Relaxed structures from a DFT study of these cases:
- interstitial S in Al3Sc (Pm-3m)
- off-center S on Sc's site in Al3Sc (Pm-3m)
- S on Al's site in Al3Sc (Pm-3m)

They can include metastable forms and reference structures, such as a clean host or a free molecule. Learned potentials proposed many of the starting structures, and made any amorphous part.

A periodic cell (Al162SSc54), relaxed in r2SCAN:
217
Lattice="12.2612 0 12.2612 0 12.2612 12.2612 -12.2612 0 12.2612" pbc="T T T"
Al -0.113 1.887 2.044
Sc -4.088 -0.001 4.092
Al -2.036 2.043 4.102
Al 2.044 1.887 4.2
Al -6.127 0.008 6.134
Al -4.082 2.045 6.131
Al -0.015 2.043 6.123
Al -2.025 4.084 6.112
Al 2.044 4.057 6.138
Sc -8.169 -0.001 8.173
Sc -4.087 0.005 8.174
Sc -0.005 -0.001 8.175
Sc 4.092 -0.001 8.175
Al -6.13 2.045 8.18
Al -2.044 2.045 8.169
Al 2.044 2.037 8.164
Sc -4.087 4.086 8.174
Sc 0 4.08 8.174
Sc 4.087 4.08 8.174
Al -2.047 6.124 8.178
Sc -0.005 8.175 8.181
Al -2.047 0.008 10.214
Al 2.044 0.003 10.217
Al 6.134 0.008 10.214
Al -8.16 2.043 10.225
Al -4.093 2.045 10.217
Al -0.001 2.045 10.216
Al 4.088 2.045 10.216
Al -6.149 4.084 10.236
Al -2.045 4.082 10.216
Al 2.044 4.086 10.213
Al 6.132 4.082 10.216
Al -4.083 6.124 10.214
Al 0 6.125 10.216
Al 4.087 6.125 10.216
Al -2.045 8.169 10.216
Al 2.044 8.162 10.218
Al -0.004 10.203 10.213
Al -10.218 1.887 12.148
Al -6.138 2.043 12.247
Sc -4.086 -0.001 12.256
Sc -0.005 0.012 12.256
Sc 4.092 0.012 12.256
Sc 8.173 -0.001 12.256
Al -2.045 2.045 12.261
Al 2.044 2.048 12.261
Al 6.132 2.045 12.261
Sc -4.087 4.08 12.261
Sc -0.002 4.085 12.259
Sc 4.089 4.085 12.259
Sc 8.175 4.08 12.261
Al -2.045 6.125 12.261
Al 2.044 6.122 12.261
Al 6.132 6.125 12.261
Sc -4.08 8.175 12.257
Sc -0.003 8.161 12.258
Sc 4.09 8.161 12.258
Al -2.049 10.203 12.258
Al 2.044 10.19 12.266
Sc -0.011 12.224 12.25
Al -2.044 0.003 14.305
Al 2.044 0.018 14.305
Al 6.132 0.003 14.305
Al -8.061 1.887 14.305
Al -4.097 2.037 14.305
Al -0.001 2.048 14.305
Al 4.088 2.048 14.305
Al 8.184 2.037 14.305
S -10.218 3.199 14.305
Al -6.123 4.057 14.305
Al -2.048 4.086 14.305
Al 2.044 4.085 14.305
Al 6.135 4.086 14.305
Al 10.21 4.057 14.305
Al -4.104 6.131 14.305
Al 0 6.122 14.305
Al 4.087 6.122 14.305
Al -7.851 6.238 14.305
Al -2.043 8.162 14.305
Al 2.044 8.153 14.305
Al 6.13 8.162 14.305
Al -4.074 10.221 14.305
Al 0.005 10.19 14.305
Al 4.082 10.19 14.305
Al -2.07 12.217 14.305
Al 2.044 12.214 14.305
Al -2.045 2.045 16.349
Al 2.044 2.048 16.349
Al 6.132 2.045 16.349
Sc -8.27 4.111 16.252
Sc -4.087 4.08 16.349
Sc 8.175 4.08 16.349
Al -2.045 6.125 16.349
Al 2.044 6.122 16.349
Al 6.132 6.125 16.349
Al 2.044 10.19 16.344
Sc -4.086 -0.001 16.354
Sc -0.005 0.012 16.353
Sc 4.092 0.012 16.353
Al -6.138 2.043 16.363
Sc -0.002 4.085 16.35
Sc 4.089 4.085 16.35
Al -6.113 6.131 16.387
Al 10.2 6.131 16.387
Sc -4.08 8.175 16.353
Sc -0.003 8.161 16.352
Sc 4.09 8.161 16.352
Sc 8.167 8.175 16.353
Al -6.125 10.231 16.36
Al -2.049 10.203 16.352
Al 6.136 10.203 16.352
Sc -0.011 12.224 16.359
Sc 4.098 12.224 16.359
Al -10.218 6.238 16.672
Al -2.047 0.008 18.396
Al 2.044 0.003 18.393
Al -8.16 2.043 18.385
Al -4.093 2.045 18.392
Al -0.001 2.045 18.393
Al 4.088 2.045 18.393
Al -6.149 4.084 18.374
Al -2.045 4.082 18.393
Al 2.044 4.086 18.396
Al 6.132 4.082 18.393
Al -8.135 6.131 18.409
Al -4.083 6.124 18.396
Al 0 6.125 18.394
Al 4.087 6.125 18.394
Al 8.17 6.124 18.396
Al 12.222 6.131 18.409
Al -6.126 8.18 18.396
Al -2.045 8.169 18.393
Al 2.044 8.162 18.392
Al 6.132 8.169 18.393
Al 10.213 8.18 18.396
Al -8.162 10.231 18.397
Al -4.085 10.218 18.396
Al -0.004 10.203 18.397
Al 4.091 10.203 18.397
Al 8.172 10.218 18.396
Al 2.044 12.217 18.418
Al -2.049 12.257 18.398
Al 6.136 12.257 18.398
Sc -4.087 0.005 20.435
Sc -0.005 -0.001 20.434
Al -6.13 2.045 20.43
Al -2.044 2.045 20.441
Al 2.044 2.037 20.445
Sc -4.087 4.086 20.435
Sc 0 4.08 20.436
Sc 4.087 4.08 20.436
Al -10.218 6.131 20.419
Al -6.127 6.124 20.439
Al -2.047 6.124 20.431
Al 6.134 6.124 20.431
Sc -8.169 8.175 20.442
Sc -4.087 8.166 20.435
Sc -0.005 8.175 20.429
Sc 4.092 8.175 20.429
Sc 8.174 8.166 20.435
Al -10.218 10.221 20.448
Al -6.126 10.218 20.437
Al -2.048 10.218 20.433
Al 2.044 10.221 20.423
Al 6.135 10.218 20.433
Al 10.213 10.218 20.437
Al 2.044 6.131 20.452
Al 2.044 8.255 22.435
Al -4.082 2.045 22.478
Al -0.015 2.043 22.486
Al -2.025 4.084 22.497
Al 2.044 4.057 22.471
Al -4.091 6.124 22.475
Al -0.039 6.131 22.461
Al 4.126 6.131 22.461
Al -6.129 8.169 22.477
Al -2.048 8.18 22.474
Al 6.135 8.18 22.474
Al -8.171 10.203 22.474
Al -4.089 10.218 22.475
Al -0.012 10.231 22.473
Al 4.099 10.231 22.473
Al 8.176 10.218 22.475
Al -10.218 12.217 22.453
Al -6.125 12.257 22.473
Al 10.212 12.257 22.473
Al 2.044 6.238 24.199
Al -2.036 2.043 24.508
Al -2.061 6.131 24.484
Al 6.148 6.131 24.484
Sc -4.094 8.175 24.518
Sc -0.012 8.214 24.51
Sc 4.099 8.214 24.51
Al -6.125 10.203 24.519
Al -2.049 10.231 24.51
Al 2.044 10.249 24.525
Al 6.136 10.231 24.51
Sc -8.163 12.224 24.511
Sc 0.096 4.111 24.618
Sc 3.991 4.111 24.618
Al 2.044 5.428 26.566
Al -4.07 6.131 26.566
Al -0.324 6.238 26.566
Al -2.087 8.255 26.566
Al 2.044 8.264 26.566
Al 6.174 8.255 26.566
Al -4.1 10.221 26.566
Al 0.002 10.249 26.566
Al 4.085 10.249 26.566
Al -6.104 12.217 26.566
Sc 0.096 4.111 28.514
Sc -0.012 8.214 28.622
Sc 4.099 8.214 28.622
Al -2.049 10.231 28.621
Al 2.044 10.249 28.607
Al 2.044 8.255 30.697
Al -0.012 10.231 30.659

A periodic cell (Al162SSc53), relaxed in r2SCAN:
216
Lattice="12.2612 0 12.2612 0 12.2612 12.2612 -12.2612 0 12.2612" pbc="T T T"
Al 0 2.023 2.216
Al -2.065 2.03 4.099
Al 2.065 2.03 4.099
Al -4.09 2.044 6.139
Al 0 2.047 6.13
Al 4.09 2.044 6.139
Al -2.047 4.09 6.136
Al 2.047 4.09 6.136
Sc 0 0.001 8.171
Al -6.122 2.044 8.171
Al -2.046 2.046 8.179
Al 2.046 2.046 8.179
Al 6.122 2.044 8.171
Sc 0 4.09 8.173
Al -2.041 6.135 8.179
Al 2.041 6.135 8.179
Al -2.043 0.002 10.219
Al 2.043 0.002 10.219
Al -8.163 2.03 10.196
Al -4.082 2.046 10.215
Al 0 2.047 10.217
Al 4.082 2.046 10.215
Al 8.163 2.03 10.196
Al -6.125 4.09 10.214
Al -2.043 4.092 10.218
Al 2.043 4.092 10.218
Al 6.125 4.09 10.214
Al -4.082 6.135 10.22
Al 0 6.145 10.219
Al 4.082 6.135 10.22
Sc -4.091 0.001 12.261
Sc 0 0.002 12.261
Sc 4.091 0.001 12.261
Al -10.045 2.023 12.261
Al -6.132 2.047 12.261
Al -2.044 2.047 12.261
Al 2.044 2.047 12.261
Al 6.132 2.047 12.261
Al 10.045 2.023 12.261
Sc -4.088 4.09 12.261
Sc 0 4.097 12.261
Sc 4.088 4.09 12.261
Al -2.042 6.145 12.261
Al 2.042 6.145 12.261
Sc 0 8.194 12.261
Al -2.043 0.002 14.304
Al 2.043 0.002 14.304
Al -8.163 2.03 14.326
Al -4.082 2.046 14.307
Al 0 2.047 14.305
Al 4.082 2.046 14.307
Al 8.163 2.03 14.326
Al -10.213 4.073 14.309
Al -6.125 4.09 14.308
Al -2.043 4.092 14.304
Al 2.043 4.092 14.304
Al 6.125 4.09 14.308
Al 10.213 4.073 14.309
Al -8.176 6.13 14.305
Al -4.082 6.135 14.303
Al 0 6.145 14.303
Al 4.082 6.135 14.303
Al 8.176 6.13 14.305
Al -6.131 8.173 14.304
Al -2.034 8.197 14.295
Al 2.034 8.197 14.295
Al 6.131 8.173 14.304
Al 0 10.293 14.262
Al -2.054 12.235 14.315
Al 2.054 12.235 14.315
Al -2.046 2.046 16.343
Al 2.046 2.046 16.343
Sc -8.175 4.079 16.348
Sc -4.086 4.092 16.347
Sc 0 4.09 16.35
Sc 4.086 4.092 16.347
Sc 8.175 4.079 16.348
Al -10.217 6.13 16.346
Al -6.129 6.131 16.346
Al -2.041 6.135 16.344
Al 2.041 6.135 16.344
Al 6.129 6.131 16.346
Al 10.217 6.13 16.346
Sc -8.175 8.167 16.347
Sc -4.082 8.176 16.343
Sc 0 8.183 16.348
Sc 4.082 8.176 16.343
Sc 8.175 8.167 16.347
Al -6.135 10.208 16.349
Al 6.135 10.208 16.349
Sc 0 0.001 16.352
Al -6.122 2.044 16.352
Al 6.122 2.044 16.352
Al -2.048 10.222 16.352
Al 2.048 10.222 16.352
Sc 0 12.245 16.387
Sc -4.11 12.253 16.371
Sc 4.11 12.253 16.371
Al -4.09 2.044 18.383
Al 0 2.047 18.393
Al 4.09 2.044 18.383
Al -6.131 4.085 18.392
Al -2.047 4.09 18.386
Al 2.047 4.09 18.386
Al 6.131 4.085 18.392
Al -8.177 6.131 18.394
Al -4.085 6.131 18.39
Al 0 6.139 18.386
Al 4.085 6.131 18.39
Al 8.177 6.131 18.394
Al -10.218 8.173 18.392
Al -6.131 8.17 18.392
Al -2.043 8.173 18.392
Al 2.043 8.173 18.392
Al 6.131 8.17 18.392
Al 10.218 8.173 18.392
Al -8.173 10.208 18.387
Al -4.088 10.208 18.396
Al 0 10.211 18.398
Al 4.088 10.208 18.396
Al 8.173 10.208 18.387
Al -6.131 12.252 18.392
Al -2.052 12.259 18.4
Al 2.052 12.259 18.4
Al 6.131 12.252 18.392
Al -2.065 2.03 20.424
Al 2.065 2.03 20.424
Sc -8.175 4.092 20.437
Sc -4.086 4.079 20.436
Sc 0 4.103 20.423
Sc 4.086 4.079 20.436
Sc 8.175 4.092 20.437
Al -6.133 6.131 20.438
Al -2.044 6.13 20.437
Al 2.044 6.13 20.437
Al 6.133 6.131 20.438
Sc -8.179 8.176 20.441
Sc -4.086 8.167 20.436
Sc 0 8.172 20.439
Sc 4.086 8.167 20.436
Sc 8.179 8.176 20.441
Al -6.126 10.208 20.434
Al -2.043 10.214 20.439
Al 2.043 10.214 20.439
Al 6.126 10.208 20.434
Sc -8.151 12.253 20.413
Sc -4.085 12.257 20.437
Sc 4.085 12.257 20.437
Sc 8.151 12.253 20.413
Al 0 2.023 22.306
Al -2.048 4.073 22.474
Al 2.048 4.073 22.474
Al -4.085 6.13 22.478
Al 0 6.125 22.487
Al 4.085 6.13 22.478
Al -10.227 8.197 22.488
Al -6.13 8.173 22.479
Al -2.042 8.169 22.481
Al 2.042 8.169 22.481
Al 6.13 8.173 22.479
Al 10.227 8.197 22.488
Al -8.17 10.222 22.475
Al -4.083 10.214 22.479
Al 0 10.219 22.48
Al 4.083 10.214 22.479
Al 8.17 10.222 22.475
Al -10.207 12.235 22.469
Al 10.207 12.235 22.469
Al -6.123 12.259 22.47
Al 6.123 12.259 22.47
S 0 1.253 24.522
Sc -4.1 4.103 24.522
Sc 0 4.055 24.522
Sc 4.1 4.103 24.522
Al -6.136 6.139 24.522
Al -2.035 6.125 24.522
Al 2.035 6.125 24.522
Al 6.136 6.139 24.522
Sc -8.175 8.183 24.522
Sc -4.084 8.172 24.522
Sc 0 8.176 24.522
Sc 4.084 8.172 24.522
Sc 8.175 8.183 24.522
Al -6.124 10.211 24.522
Al -2.043 10.219 24.522
Al 2.043 10.219 24.522
Al 6.124 10.211 24.522
Al -10.261 10.293 24.522
Al 10.261 10.293 24.522
Sc -8.136 12.245 24.522
Sc 8.136 12.245 24.522
Al 0 6.125 26.558
Al -2.042 8.169 26.564
Al 2.042 8.169 26.564
Al -8.17 10.222 26.57
Al -4.083 10.214 26.566
Al 0 10.219 26.565
Al 4.083 10.214 26.566
Al 8.17 10.222 26.57
Al -6.123 12.259 26.574
Al 6.123 12.259 26.574
Sc 0 4.103 28.622
Sc 0 8.172 28.606
Al -2.043 10.214 28.605
Al 2.043 10.214 28.605
Sc -4.085 12.257 28.608
Sc 4.085 12.257 28.608
Al 0 10.211 30.647
Al -2.052 12.259 30.645
Al 2.052 12.259 30.645
Al 0 6.139 30.659
Sc 0 8.183 32.697
Al -2.048 10.222 32.692
Al 2.048 10.222 32.692
Sc 0 12.245 32.658
Al 0 10.293 34.783

A periodic cell (Al161SSc54), relaxed in r2SCAN:
216
Lattice="12.2612 0 12.2612 0 12.2612 12.2612 -12.2612 0 12.2612" pbc="T T T"
Sc 0.001 0.088 0.088
Sc 0.001 0.088 3.999
Sc 0.001 3.999 3.999
Al -2.045 0 6.114
Al -0.006 2.044 6.098
Al 0 6.111 6.111
Sc -4.086 0 8.172
Sc 0.001 0.005 8.161
Sc 8.175 0 8.176
Al -6.129 2.044 8.175
Al -2.045 2.044 8.159
Al 2.044 2.044 8.156
Al 6.133 2.044 8.174
Sc -4.086 4.087 8.172
Sc 0.001 4.083 8.161
Al -2.039 6.127 8.165
Sc -0.002 8.174 8.174
Al -2.041 -0.001 10.212
Al 2.039 -0.001 10.213
Al 10.217 0 10.235
Al -8.147 2.044 10.204
Al -4.079 2.044 10.214
Al -0.001 2.044 10.208
Al 4.078 2.044 10.216
Al 8.172 2.044 10.221
Al -6.121 4.089 10.213
Al -2.041 4.088 10.212
Al 2.039 4.088 10.213
Al 6.124 4.089 10.216
Al -4.082 6.133 10.216
Al 0 6.134 10.214
Al 4.083 6.133 10.215
Al -2.039 8.183 10.221
Al 0 10.238 10.238
Al -10.102 2.044 12.226
Al -6.112 2.044 12.264
Al -2.04 2.044 12.259
Al 2.037 2.044 12.26
Al 6.103 2.044 12.262
Al 10.142 2.044 12.251
Sc -8.152 4.092 12.257
Sc -4.079 4.09 12.258
Sc -0.002 4.09 12.259
Sc 4.074 4.091 12.257
Sc 8.141 4.089 12.259
Al -6.121 6.135 12.259
Al -2.041 6.136 12.26
Al 2.039 6.135 12.261
Al 6.124 6.132 12.259
Sc -4.086 8.176 12.262
Sc 0.001 8.188 12.266
Al -6.112 0.002 14.305
Al 2.037 -0.001 14.305
Al 6.103 0.001 14.305
S -11.743 2.044 14.305
Al -8.136 2.044 14.305
Al -4.075 2.044 14.305
Al -0.003 2.044 14.305
Al 4.067 2.044 14.305
Al 8.121 2.044 14.305
Al -10.102 4.123 14.305
Al -6.112 4.085 14.305
Al -2.04 4.09 14.305
Al 2.037 4.088 14.305
Al 6.103 4.086 14.305
Al 10.142 4.098 14.305
Al -8.147 6.144 14.305
Al -4.079 6.134 14.305
Al -0.001 6.14 14.305
Al 4.078 6.132 14.305
Al 8.172 6.127 14.305
Al -6.129 8.174 14.305
Al -2.045 8.189 14.305
Al 2.044 8.192 14.305
Al 6.133 8.175 14.305
Al -0.006 10.25 14.305
Al -6.112 2.044 16.346
Al 2.037 2.044 16.349
Al 6.103 2.044 16.347
Al -2.041 6.136 16.349
Al 2.039 6.135 16.349
Al 10.217 6.114 16.349
Sc -4.086 8.176 16.348
Sc 0.001 8.188 16.344
Sc 8.175 8.172 16.348
Al -2.045 10.235 16.349
Al -10.102 2.044 16.384
Al -2.04 2.044 16.351
Al 10.142 2.044 16.359
Sc -8.152 4.092 16.353
Sc -4.079 4.09 16.351
Sc -0.002 4.09 16.351
Sc 4.074 4.091 16.352
Sc 8.141 4.089 16.35
Al -10.22 6.118 16.354
Al -6.121 6.135 16.35
Al 6.124 6.132 16.35
Sc -8.173 8.174 16.351
Sc 4.088 8.174 16.351
Al 2.042 10.231 16.354
Al -2.041 -0.001 18.397
Al 2.039 -0.001 18.396
Al -8.147 2.044 18.405
Al -4.079 2.044 18.396
Al -0.001 2.044 18.401
Al 4.078 2.044 18.393
Al 8.172 2.044 18.388
Al -10.22 4.093 18.379
Al -6.121 4.089 18.397
Al -2.041 4.088 18.397
Al 2.039 4.088 18.396
Al 6.124 4.089 18.393
Al 10.217 4.087 18.375
Al -8.173 6.133 18.394
Al -4.082 6.133 18.394
Al 0 6.134 18.395
Al 4.083 6.133 18.394
Al 8.175 6.128 18.39
Al -10.221 8.167 18.391
Al -6.13 8.174 18.393
Al -2.039 8.183 18.388
Al 2.04 8.182 18.391
Al 6.132 8.174 18.393
Al 10.222 8.165 18.388
Al -8.179 10.215 18.394
Al -4.086 10.22 18.39
Al 0 10.238 18.372
Al 4.088 10.215 18.394
Al 8.179 10.216 18.394
Al 2.042 12.255 18.379
Sc 0.001 0.005 20.449
Sc -8.173 4.089 20.436
Sc -4.086 4.087 20.437
Sc 0.001 4.083 20.449
Sc 4.088 4.089 20.435
Al -10.221 6.13 20.428
Al -6.13 6.132 20.435
Al -2.039 6.127 20.445
Al 2.04 6.13 20.443
Al 6.132 6.132 20.435
Sc -8.177 8.174 20.435
Sc -4.08 8.174 20.435
Sc -0.002 8.174 20.435
Sc 4.085 8.174 20.435
Sc 8.181 8.174 20.435
Al -10.221 10.219 20.443
Al -6.13 10.216 20.435
Al -2.039 10.221 20.426
Al 2.04 10.219 20.428
Al 6.132 10.216 20.435
Al 10.222 10.221 20.445
Sc -8.173 12.259 20.435
Sc 4.088 12.259 20.436
Al -2.045 2.044 20.45
Al 2.044 2.044 20.453
Al -0.006 2.044 22.511
Al -2.045 4.087 22.496
Al 2.042 4.093 22.492
Al -4.086 6.128 22.481
Al 0 6.111 22.499
Al 4.088 6.133 22.477
Al -10.221 8.182 22.48
Al -6.13 8.174 22.477
Al -2.039 8.165 22.482
Al 2.04 8.167 22.48
Al 6.132 8.174 22.477
Al -8.173 10.215 22.477
Al -4.082 10.216 22.477
Al 0 10.214 22.475
Al 4.083 10.215 22.476
Al 8.175 10.22 22.481
Al -10.22 12.255 22.492
Al -6.121 12.259 22.474
Al 6.124 12.259 22.477
Al -2.045 6.114 24.522
Al 2.042 6.118 24.516
Sc -8.173 8.174 24.52
Sc -4.086 8.172 24.523
Sc 0.001 8.161 24.527
Sc 4.088 8.174 24.52
Al -10.22 10.231 24.516
Al -6.121 10.213 24.52
Al -2.041 10.212 24.522
Al 2.039 10.213 24.522
Al 6.124 10.216 24.52
Al 10.217 10.235 24.522
Sc -8.152 12.257 24.518
Sc -4.079 12.258 24.519
Sc -0.002 12.259 24.52
Sc 4.074 12.257 24.518
Sc 8.141 12.259 24.521
Sc 0.001 3.999 24.61
Al -0.006 6.098 26.566
Al -2.045 8.159 26.566
Al 2.044 8.156 26.566
Al -8.147 10.204 26.566
Al -4.079 10.214 26.566
Al -0.001 10.208 26.566
Al 4.078 10.216 26.566
Al 8.172 10.221 26.566
Al -10.102 12.226 26.566
Al -2.04 12.259 26.566
Al 10.142 12.251 26.566
Sc 0.001 8.161 28.605
Al -6.121 10.213 28.612
Al -2.041 10.212 28.61
Al 2.039 10.213 28.61
Al 6.124 10.216 28.612
Sc -8.152 12.257 28.614
Sc -4.079 12.258 28.613
Sc -0.002 12.259 28.612
Sc 4.074 12.257 28.613
Sc 8.141 12.259 28.611
Al 0 10.214 30.657
Al -6.121 12.259 30.658
Al 6.124 12.259 30.654
